Relaxed surfaces of AlNi2Si2 (P-3m1)

Miller indices refer to the conventional cell with roughly a = 3.9 Å, c = 4.8 Å. A slab's termination, or an adsorbate's site, needn't be the most stable one. Unless it was free, the lattice is the bulk crystal's, which may come from another functional.

A (0001) slab (2 Al, 4 Ni and 4 Si atoms), relaxed in r2SCAN:
10
Lattice="3.9352 0 0 -1.9676 3.408 0 0 0 21.8404" pbc="T T F"
Si 0 2.272 7.017
Ni 1.968 1.136 7.858
Al 0 0 8.421
Ni 0 2.272 9.408
Si 1.968 1.136 10.186
Si 0 2.272 11.655
Ni 1.968 1.136 12.432
Al 0 0 13.42
Ni 0 2.272 13.983
Si 1.968 1.136 14.823

A (0001) slab with H added as an adsorbate (6 Al, 1 H, 12 Ni and 12 Si atoms), relaxed in r2SCAN with the first 15 atoms held:
31
Lattice="0 6.8159 0 -5.9028 3.408 0 0 0 21.8404" pbc="T T F"
Si -3.935 2.272 5.767
Si 0 2.272 5.767
Si -1.968 5.68 5.767
Ni -1.968 1.136 6.608
Ni -3.935 4.544 6.608
Ni 0 4.544 6.608
Al 0 0 7.171
Al -1.968 3.408 7.171
Al -3.935 6.816 7.171
Ni -3.935 2.272 8.158
Ni 0 2.272 8.158
Ni -1.968 5.68 8.158
Si -1.968 1.136 8.936
Si -3.935 4.544 8.936
Si 0 4.544 8.936
Si -3.935 2.279 10.402
Si -5.897 5.677 10.402
Si -1.973 5.676 10.402
Ni -1.968 1.136 11.183
Ni -3.935 4.544 11.214
Ni 0 4.544 11.183
Al -1.954 3.4 12.202
Al -3.935 6.833 12.198
Al -0.014 6.807 12.198
Ni -3.936 2.287 12.699
Ni -5.89 5.672 12.698
Ni -1.981 5.673 12.699
Si -1.967 1.135 13.593
Si -3.936 4.544 13.587
Si 0.001 4.544 13.593
H -3.942 4.548 15.07

A (0001) slab with H added as an adsorbate (6 Al, 1 H, 12 Ni and 12 Si atoms), relaxed in r2SCAN with the first 15 atoms held:
31
Lattice="0 6.8159 0 -5.9028 3.408 0 0 0 21.8404" pbc="T T F"
Si -3.935 2.272 5.767
Si 0 2.272 5.767
Si -1.968 5.68 5.767
Ni -1.968 1.136 6.608
Ni -3.935 4.544 6.608
Ni 0 4.544 6.608
Al 0 0 7.171
Al -1.968 3.408 7.171
Al -3.935 6.816 7.171
Ni -3.935 2.272 8.158
Ni 0 2.272 8.158
Ni -1.968 5.68 8.158
Si -1.968 1.136 8.936
Si -3.935 4.544 8.936
Si 0 4.544 8.936
Si -3.932 2.274 10.392
Si -5.901 5.679 10.446
Si -1.964 5.678 10.391
Ni -3.854 4.496 11.203
Ni 0 4.635 11.203
Ni -2.026 7.916 11.191
Al -5.901 3.616 12.247
Al -1.786 3.302 12.25
Al -4.212 6.655 12.319
Ni -1.999 5.69 12.681
Ni -3.942 9.053 12.682
Si -2.073 7.888 13.561
Si -3.932 4.489 13.656
Si -0.044 4.572 13.654
Ni -0.061 2.235 13.902
H -1.266 1.54 14.862

A (0001) slab with CH3 added as an adsorbate (6 Al, 1 C, 3 H, 12 Ni and 12 Si atoms), relaxed in r2SCAN with the first 15 atoms held:
34
Lattice="0 6.8159 0 -5.9028 3.408 0 0 0 21.8404" pbc="T T F"
Si -3.935 2.272 5.767
Si 0 2.272 5.767
Si -1.968 5.68 5.767
Ni -1.968 1.136 6.608
Ni -3.935 4.544 6.608
Ni 0 4.544 6.608
Al 0 0 7.171
Al -1.968 3.408 7.171
Al -3.935 6.816 7.171
Ni -3.935 2.272 8.158
Ni 0 2.272 8.158
Ni -1.968 5.68 8.158
Si -1.968 1.136 8.936
Si -3.935 4.544 8.936
Si 0 4.544 8.936
Si -3.936 2.279 10.401
Si -5.897 5.676 10.401
Si -1.975 5.676 10.401
Ni -1.968 1.136 11.184
Ni -3.936 4.544 11.22
Ni -0.001 4.544 11.184
Al -1.955 3.4 12.195
Al -3.936 6.832 12.195
Al -0.014 6.808 12.196
Ni -3.936 2.288 12.697
Ni -5.889 5.672 12.696
Ni -1.983 5.671 12.695
Si -1.968 1.136 13.595
Si -3.935 4.544 13.611
Si -0.001 4.544 13.594
C -3.935 4.546 15.49
H -4.831 4.042 15.852
H -3.052 4.021 15.855
H -3.924 5.572 15.855
